Relaxed structures: P63/mmc InSe(0001) on R3c Ag3AsS3(11-20)

8 cells of InSe(0001) on 2 of Ag3AsS3(11-20), with [1-100] along [1-10-1]; the film is strained by +1.0% and −3.6% in the plane and +0.9% along its normal. The learned potential PET-MAD placed the film on the substrate, for up to three pairs of terminations. DFT then relaxed up to 6 Å on each side of the interface, with the rest of the substrate held and the rest of the film rigid, and the same atoms of each slab alone.

The interface (60 Ag, 20 As, 48 In, 60 S and 48 Se atoms), relaxed in r2SCAN+rVV10:
236
Lattice="6.8511 0 0 0.7447 15.9544 0 0 0 64" pbc="T T F"
S 1.017 4.064 6.635
S 4.815 12.041 6.635
S 5.815 0.233 7.114
S 2.762 8.21 7.114
Ag 5.795 2.795 7.209
Ag 2.742 10.772 7.209
Ag 6.153 5.55 7.403
Ag 3.1 13.527 7.403
Ag 0.677 7.84 8.354
Ag 4.475 15.817 8.354
As 2.194 4.741 8.455
As 5.992 12.718 8.455
S 3.59 2.913 8.554
S 0.537 10.891 8.554
As 0.295 0.805 8.82
As 4.093 8.782 8.82
S 5.403 6.929 9.178
S 2.349 14.907 9.178
Ag 5.47 3.795 9.945
Ag 2.417 11.772 9.945
S 1.023 4.209 10.389
S 4.82 12.187 10.389
S 5.685 0.376 10.535
S 2.632 8.354 10.535
Ag 3.119 1.812 10.716
Ag 6.917 9.79 10.716
Ag 0.36 6.391 11.315
Ag 4.158 14.368 11.315
Ag 3.535 6.383 11.719
Ag 7.332 14.36 11.719
Ag 6.726 1.601 12.331
Ag 3.673 9.579 12.331
S 4.466 4.244 12.386
S 1.413 12.221 12.386
S 2.37 0.349 12.512
S 6.168 8.327 12.512
Ag 2.184 3.764 13.106
Ag 5.982 11.741 13.106
S 2.108 6.998 14.044
S 5.906 14.975 14.044
As 3.847 0.886 14.171
As 5.746 4.875 14.171
As 0.794 8.863 14.171
As 2.693 12.852 14.171
S 0.209 3.009 14.297
S 4.007 10.986 14.297
Ag 4.083 7.753 15.236
Ag 1.029 15.73 15.236
S 4.269 4.338 15.829
S 1.216 12.315 15.829
S 2.568 0.255 15.956
Ag 1.774 5.59 16.011
S 6.366 8.232 15.956
Ag 5.572 13.567 16.011
Ag 1.636 2.394 16.623
Ag 5.434 10.371 16.623
Ag 5.061 2.394 17.076
Ag 2.008 10.371 17.076
S 5.993 0.255 17.743
Ag 5.2 5.59 17.688
S 2.94 8.232 17.743
Ag 2.147 13.567 17.688
S 0.843 4.338 17.87
S 4.641 12.315 17.87
Ag 0.657 7.753 18.463
Ag 4.455 15.73 18.463
S 3.634 3.009 19.401
S 0.581 10.986 19.401
As 0.422 0.886 19.528
As 2.321 4.875 19.528
As 4.22 8.863 19.528
As 6.119 12.852 19.528
S 5.533 6.998 19.654
S 2.48 14.975 19.654
Ag 5.609 3.764 20.593
Ag 2.556 11.741 20.593
S 5.795 0.349 21.186
S 2.742 8.327 21.186
S 1.041 4.244 21.313
S 4.839 12.221 21.313
Ag 3.301 1.601 21.368
Ag 7.099 9.579 21.368
Ag 6.96 6.383 21.98
Ag 3.907 14.36 21.98
Ag 3.535 6.383 22.433
Ag 7.332 14.36 22.433
Ag 6.726 1.601 23.045
Ag 3.673 9.579 23.045
S 4.466 4.244 23.1
S 1.413 12.221 23.1
S 2.37 0.349 23.227
S 6.168 8.327 23.227
Ag 2.184 3.764 23.82
Ag 5.982 11.741 23.82
S 2.108 6.998 24.758
S 5.906 14.975 24.758
As 3.847 0.886 24.885
As 5.746 4.875 24.885
As 0.794 8.863 24.885
As 2.693 12.852 24.885
S 0.209 3.009 25.012
S 4.007 10.986 25.012
Ag 4.083 7.753 25.95
Ag 1.029 15.73 25.95
S 4.269 4.338 26.543
S 1.216 12.315 26.543
S 2.568 0.255 26.67
Ag 1.774 5.59 26.725
S 6.366 8.232 26.67
Ag 5.572 13.567 26.725
Ag 1.578 2.38 27.333
Ag 5.337 10.317 27.326
Ag 1.993 10.372 27.83
Ag 5.015 2.455 27.961
Ag 5.229 5.594 28.412
Ag 2.16 13.577 28.417
S 6.032 0.27 28.507
S 2.856 8.176 28.529
S 0.856 4.345 28.584
S 4.719 12.284 28.582
Ag 4.415 15.682 28.96
Ag 0.472 7.798 29.115
S 3.565 2.931 30.228
S 0.648 10.823 30.208
As 6.276 12.749 30.211
As 0.426 0.889 30.332
As 2.315 4.855 30.287
As 3.994 8.784 30.417
S 2.531 14.959 30.437
S 5.407 6.967 30.454
Ag 2.818 11.742 30.87
Ag 5.714 3.781 30.957
Ag 4.781 14.929 31.692
Ag 0.568 6.959 31.946
S 0.963 4.375 32.009
S 4.919 12.373 31.955
S 6.076 0.331 32.135
S 2.781 8.052 32.165
Ag 4.048 1.787 32.352
Ag 1.191 9.935 32.486
Se 3.59 5.049 34.843
Se 3.379 1.079 34.9
Se 6.89 3.016 34.914
Se 7.103 7.031 34.893
Se 7.332 10.97 34.891
Se 3.838 9.084 34.998
Se 3.928 13.037 34.962
Se 7.464 14.961 34.958
In 5.689 1.072 36.215
In 2.339 3.145 36.189
In 5.853 5.061 36.193
In 2.574 7.08 36.174
In 6.236 13.02 36.212
In 2.887 15.051 36.247
In 6.113 9.049 36.263
In 2.745 11.078 36.269
In 5.687 1.092 39.002
In 2.361 3.091 38.992
In 5.876 5.085 38.992
In 2.544 7.071 38.983
In 6.077 9.072 39.026
In 2.725 11.068 39.027
In 6.252 13.044 39.002
In 2.924 15.065 39.022
Se 3.4 1.053 40.299
Se 6.919 3.047 40.299
Se 3.586 5.041 40.299
Se 7.105 7.035 40.299
Se 3.773 9.03 40.299
Se 7.291 11.024 40.299
Se 3.959 13.018 40.299
Se 7.477 15.013 40.299
Se 5.699 1.1 43.447
Se 2.366 3.094 43.447
Se 5.885 5.088 43.447
Se 2.553 7.082 43.447
Se 6.071 9.077 43.447
Se 2.739 11.071 43.447
Se 6.258 13.065 43.447
Se 2.925 15.06 43.447
In 3.407 1.062 44.744
In 6.926 3.056 44.744
In 3.593 5.05 44.744
In 7.112 7.045 44.744
In 3.78 9.039 44.744
In 7.298 11.033 44.744
In 3.966 13.028 44.744
In 7.484 15.022 44.744
In 3.401 1.07 47.534
In 6.919 3.065 47.534
In 3.587 5.059 47.534
In 7.106 7.053 47.534
In 3.773 9.047 47.534
In 7.292 11.042 47.534
In 3.959 13.036 47.534
In 7.478 15.03 47.534
Se 5.692 1.109 48.83
Se 2.36 3.103 48.83
Se 5.879 5.097 48.83
Se 2.546 7.091 48.83
Se 6.065 9.086 48.83
Se 2.732 11.08 48.83
Se 6.251 13.074 48.83
Se 2.919 15.069 48.83
Se 3.401 1.056 51.981
Se 6.92 3.05 51.981
Se 3.588 5.044 51.981
Se 7.106 7.038 51.981
Se 3.774 9.033 51.981
Se 7.292 11.027 51.981
Se 3.96 13.021 51.981
Se 7.479 15.016 51.981
In 5.693 1.094 53.273
In 2.361 3.088 53.273
In 5.88 5.082 53.273
In 2.547 7.076 53.273
In 6.066 9.071 53.273
In 2.733 11.065 53.273
In 6.252 13.059 53.273
In 2.919 15.054 53.273
In 5.701 1.084 56.064
In 2.369 3.078 56.064
In 5.887 5.072 56.064
In 2.555 7.067 56.064
In 6.073 9.061 56.064
In 2.741 11.055 56.064
In 6.26 13.05 56.064
In 2.927 15.044 56.064
Se 3.41 1.042 57.36
Se 6.929 3.036 57.36
Se 3.596 5.031 57.36
Se 7.115 7.025 57.36
Se 3.782 9.019 57.36
Se 7.301 11.014 57.36
Se 3.969 13.008 57.36
Se 7.487 15.002 57.36

The strained slab of P63/mmc InSe(0001) alone (48 In and 48 Se atoms), relaxed in r2SCAN+rVV10:
96
Lattice="6.8511 0 0 0.7447 15.9544 0 0 0 35.84" pbc="T T F"
Se 3.404 1.044 6.7
Se 6.923 3.038 6.7
Se 3.591 5.033 6.7
Se 7.109 7.027 6.7
Se 3.777 9.021 6.7
Se 7.295 11.016 6.7
Se 3.963 13.01 6.7
Se 7.481 15.004 6.7
In 5.695 1.085 7.997
In 2.363 3.079 7.997
In 5.881 5.073 7.997
In 2.549 7.068 7.997
In 6.067 9.062 7.997
In 2.735 11.056 7.997
In 6.253 13.051 7.997
In 2.921 15.045 7.997
In 5.689 1.097 10.788
In 2.356 3.091 10.788
In 5.875 5.085 10.788
In 2.542 7.08 10.788
In 6.061 9.074 10.788
In 2.728 11.068 10.788
In 6.247 13.063 10.788
In 2.915 15.057 10.788
Se 3.395 1.055 12.079
Se 6.914 3.05 12.079
Se 3.581 5.044 12.079
Se 7.1 7.038 12.079
Se 3.767 9.033 12.079
Se 7.286 11.027 12.079
Se 3.954 13.021 12.079
Se 7.472 15.015 12.079
Se 5.694 1.102 15.227
Se 2.361 3.097 15.227
Se 5.88 5.091 15.227
Se 2.548 7.085 15.227
Se 6.066 9.08 15.227
Se 2.734 11.074 15.227
Se 6.252 13.068 15.227
Se 2.92 15.062 15.227
In 3.402 1.065 16.524
In 6.921 3.059 16.524
In 3.588 5.053 16.524
In 7.107 7.047 16.524
In 3.775 9.042 16.524
In 7.293 11.036 16.524
In 3.961 13.03 16.524
In 7.479 15.025 16.524
In 3.396 1.073 19.314
In 6.914 3.067 19.314
In 3.582 5.062 19.314
In 7.1 7.056 19.314
In 3.768 9.05 19.314
In 7.287 11.045 19.314
In 3.954 13.039 19.314
In 7.473 15.033 19.314
Se 5.687 1.111 20.61
Se 2.355 3.106 20.61
Se 5.873 5.1 20.61
Se 2.541 7.094 20.61
Se 6.06 9.088 20.61
Se 2.727 11.083 20.61
Se 6.246 13.077 20.61
Se 2.913 15.071 20.61
Se 3.396 1.058 23.761
Se 6.915 3.053 23.761
Se 3.583 5.047 23.761
Se 7.101 7.041 23.761
Se 3.769 9.036 23.761
Se 7.287 11.03 23.761
Se 3.955 13.024 23.761
Se 7.474 15.018 23.761
In 5.688 1.096 25.053
In 2.356 3.091 25.053
In 5.874 5.085 25.053
In 2.542 7.079 25.053
In 6.061 9.074 25.053
In 2.728 11.068 25.053
In 6.247 13.062 25.053
In 2.914 15.056 25.053
In 5.696 1.087 27.844
In 2.363 3.081 27.844
In 5.882 5.075 27.844
In 2.55 7.07 27.844
In 6.068 9.064 27.844
In 2.736 11.058 27.844
In 6.254 13.053 27.844
In 2.922 15.047 27.844
Se 3.405 1.045 29.14
Se 6.924 3.039 29.14
Se 3.591 5.033 29.14
Se 7.11 7.028 29.14
Se 3.777 9.022 29.14
Se 7.296 11.016 29.14
Se 3.963 13.011 29.14
Se 7.482 15.005 29.14
